Relaxed structures from a DFT study of CpH adsorbed on Si-terminated NiSi2(111)

They can include metastable forms and reference structures, such as a clean host or a free molecule. Learned potentials proposed many of the starting structures, and made any amorphous part.

A slab (C5H6Ni36Si72), relaxed in rev-vdW-DF2 with the first 54 atoms held:
119
Lattice="11.5344 0 0 -5.7672 9.9891 0 0 0 27.5" pbc="T T F"
Si 0 2.22 6
Si 3.845 2.22 6
Si 7.69 2.22 6
Si -1.922 5.55 6
Si 1.922 5.55 6
Si 5.767 5.55 6
Si -3.845 8.879 6
Si 0 8.879 6
Si 3.845 8.879 6
Ni 1.922 1.11 6.785
Ni 5.767 1.11 6.785
Ni 9.612 1.11 6.785
Ni 0 4.44 6.785
Ni 3.845 4.44 6.785
Ni 7.69 4.44 6.785
Ni -1.922 7.769 6.785
Ni 1.922 7.769 6.785
Ni 5.767 7.769 6.785
Si 0 0 7.57
Si 3.845 0 7.57
Si 7.69 0 7.57
Si -1.922 3.33 7.57
Si 1.922 3.33 7.57
Si 5.767 3.33 7.57
Si -3.845 6.659 7.57
Si 0 6.659 7.57
Si 3.845 6.659 7.57
Si 1.922 1.11 9.139
Si 5.767 1.11 9.139
Si 9.612 1.11 9.139
Si 0 4.44 9.139
Si 3.845 4.44 9.139
Si 7.69 4.44 9.139
Si -1.922 7.769 9.139
Si 1.922 7.769 9.139
Si 5.767 7.769 9.139
Ni 0 0 9.924
Ni 3.845 0 9.924
Ni 7.69 0 9.924
Ni -1.922 3.33 9.924
Ni 1.922 3.33 9.924
Ni 5.767 3.33 9.924
Ni -3.845 6.659 9.924
Ni 0 6.659 9.924
Ni 3.845 6.659 9.924
Si 0 2.22 10.709
Si 3.845 2.22 10.709
Si 7.69 2.22 10.709
Si -1.922 5.55 10.709
Si 1.922 5.55 10.709
Si 5.767 5.55 10.709
Si -3.845 8.879 10.709
Si 0 8.879 10.709
Si 3.845 8.879 10.709
Si -1.897 3.308 12.278
Si 1.963 3.308 12.279
Si 5.8 3.305 12.277
Si -3.823 6.638 12.269
Si 0.034 6.639 12.279
Si 3.89 6.638 12.269
Si -5.735 9.969 12.271
Si -1.889 9.972 12.279
Si 1.954 9.971 12.278
Ni -1.911 5.535 13.045
Ni 1.984 5.535 13.045
Ni 0.035 2.19 13.056
Ni 3.882 2.199 13.067
Ni 7.723 2.199 13.068
Ni 5.804 5.516 13.082
Ni -3.816 8.857 13.056
Ni 0.034 8.856 13.057
Ni 3.886 8.857 13.056
Si 0.037 4.427 13.739
Si 1.961 1.089 13.849
Si -1.891 7.749 13.849
Si 5.805 1.086 13.865
Si 9.649 1.087 13.852
Si 3.882 4.408 13.886
Si 7.73 4.407 13.887
Si 1.965 7.749 13.851
Si 5.804 7.739 13.853
Si -1.887 5.519 15.448
Si 2.004 5.52 15.448
Si -3.793 8.844 15.431
Si 0.058 8.85 15.44
Si 3.907 8.846 15.432
Si 0.058 2.208 15.465
Si 3.899 2.182 15.477
Si 7.751 2.182 15.478
Si 5.825 5.477 15.469
Ni 0.059 4.457 15.96
Ni 1.974 1.077 16.145
Ni 9.676 1.079 16.148
Ni 5.825 1.067 16.171
Ni 3.886 4.381 16.21
Ni 7.765 4.381 16.209
Ni 5.825 7.701 16.159
Ni -1.879 7.752 16.158
Ni 1.996 7.753 16.16
Si 0.056 6.608 16.833
Si -5.711 9.931 16.833
Si 5.824 3.289 16.924
Si -3.776 6.609 16.891
Si 3.889 6.609 16.89
Si -1.882 9.965 16.89
Si 1.994 9.965 16.893
Si -1.756 3.32 16.996
Si 1.872 3.318 16.995
H 0.054 1.551 18.565
C -1.167 3.394 18.914
C 1.283 3.389 18.912
C 0.056 2.481 19.154
C -0.618 4.729 19.285
C 0.74 4.726 19.284
H 2.176 3.089 19.483
H 9.474 3.097 19.487
H -1.242 5.603 19.48
H 1.367 5.598 19.476
H 0.056 2.169 20.214

A slab (C5H6Ni36Si72), relaxed in rev-vdW-DF2 with the first 54 atoms held:
119
Lattice="11.5344 0 0 -5.7672 9.9891 0 0 0 27.5" pbc="T T F"
Si 0 2.22 6
Si 3.845 2.22 6
Si 7.69 2.22 6
Si -1.922 5.55 6
Si 1.922 5.55 6
Si 5.767 5.55 6
Si -3.845 8.879 6
Si 0 8.879 6
Si 3.845 8.879 6
Ni 1.922 1.11 6.785
Ni 5.767 1.11 6.785
Ni 9.612 1.11 6.785
Ni 0 4.44 6.785
Ni 3.845 4.44 6.785
Ni 7.69 4.44 6.785
Ni -1.922 7.769 6.785
Ni 1.922 7.769 6.785
Ni 5.767 7.769 6.785
Si 0 0 7.57
Si 3.845 0 7.57
Si 7.69 0 7.57
Si -1.922 3.33 7.57
Si 1.922 3.33 7.57
Si 5.767 3.33 7.57
Si -3.845 6.659 7.57
Si 0 6.659 7.57
Si 3.845 6.659 7.57
Si 1.922 1.11 9.139
Si 5.767 1.11 9.139
Si 9.612 1.11 9.139
Si 0 4.44 9.139
Si 3.845 4.44 9.139
Si 7.69 4.44 9.139
Si -1.922 7.769 9.139
Si 1.922 7.769 9.139
Si 5.767 7.769 9.139
Ni 0 0 9.924
Ni 3.845 0 9.924
Ni 7.69 0 9.924
Ni -1.922 3.33 9.924
Ni 1.922 3.33 9.924
Ni 5.767 3.33 9.924
Ni -3.845 6.659 9.924
Ni 0 6.659 9.924
Ni 3.845 6.659 9.924
Si 0 2.22 10.709
Si 3.845 2.22 10.709
Si 7.69 2.22 10.709
Si -1.922 5.55 10.709
Si 1.922 5.55 10.709
Si 5.767 5.55 10.709
Si -3.845 8.879 10.709
Si 0 8.879 10.709
Si 3.845 8.879 10.709
Si -1.893 3.306 12.278
Si 1.953 3.312 12.28
Si 5.799 3.309 12.278
Si -3.81 6.639 12.272
Si 0.035 6.646 12.278
Si 3.877 6.652 12.269
Si -5.745 9.965 12.269
Si -1.889 9.971 12.278
Si 1.955 9.97 12.275
Ni 5.801 5.539 13.046
Ni -3.819 8.855 13.046
Ni 0.026 2.18 13.051
Ni 3.877 2.201 13.059
Ni 7.725 2.194 13.062
Ni -1.888 5.529 13.064
Ni 1.97 5.547 13.051
Ni 0.04 8.861 13.062
Ni 3.871 8.864 13.092
Si 1.956 1.08 13.842
Si 0.047 4.412 13.771
Si 3.888 4.426 13.842
Si 7.722 4.415 13.83
Si -1.886 7.754 13.83
Si 5.807 1.087 13.86
Si 9.642 1.096 13.893
Si 1.949 7.75 13.893
Si 5.799 7.751 13.863
Si 3.905 2.185 15.438
Si 5.819 5.528 15.423
Si -3.8 8.845 15.423
Si 0.048 2.171 15.452
Si 7.741 2.19 15.471
Si -1.85 5.508 15.474
Si 1.988 5.532 15.452
Si 0.051 8.85 15.471
Si 3.865 8.867 15.48
Ni 0.095 4.385 16.012
Ni 1.982 1.056 16.146
Ni 3.922 4.415 16.146
Ni 7.737 4.41 16.112
Ni -1.874 7.743 16.112
Ni 5.816 1.082 16.167
Ni 9.655 1.111 16.216
Ni 1.942 7.731 16.217
Ni 5.798 7.751 16.173
Si 1.985 3.294 16.822
Si -3.788 6.626 16.845
Si 5.835 3.311 16.882
Si 3.878 6.625 16.893
Si -1.872 9.94 16.882
Si -5.721 9.977 16.893
Si 1.966 9.964 16.926
Si -1.83 3.397 17.002
Si -0.012 6.546 17.002
H 0.629 4.077 18.744
C -1.603 3.949 18.916
C -0.377 6.073 18.916
C -0.219 4.566 19.244
C -2.502 5.102 19.234
C -1.825 6.275 19.234
H 7.964 4.996 19.419
H -2.268 7.254 19.42
H 9.715 3.041 19.5
H 0.301 6.715 19.501
H -0.061 4.475 20.333
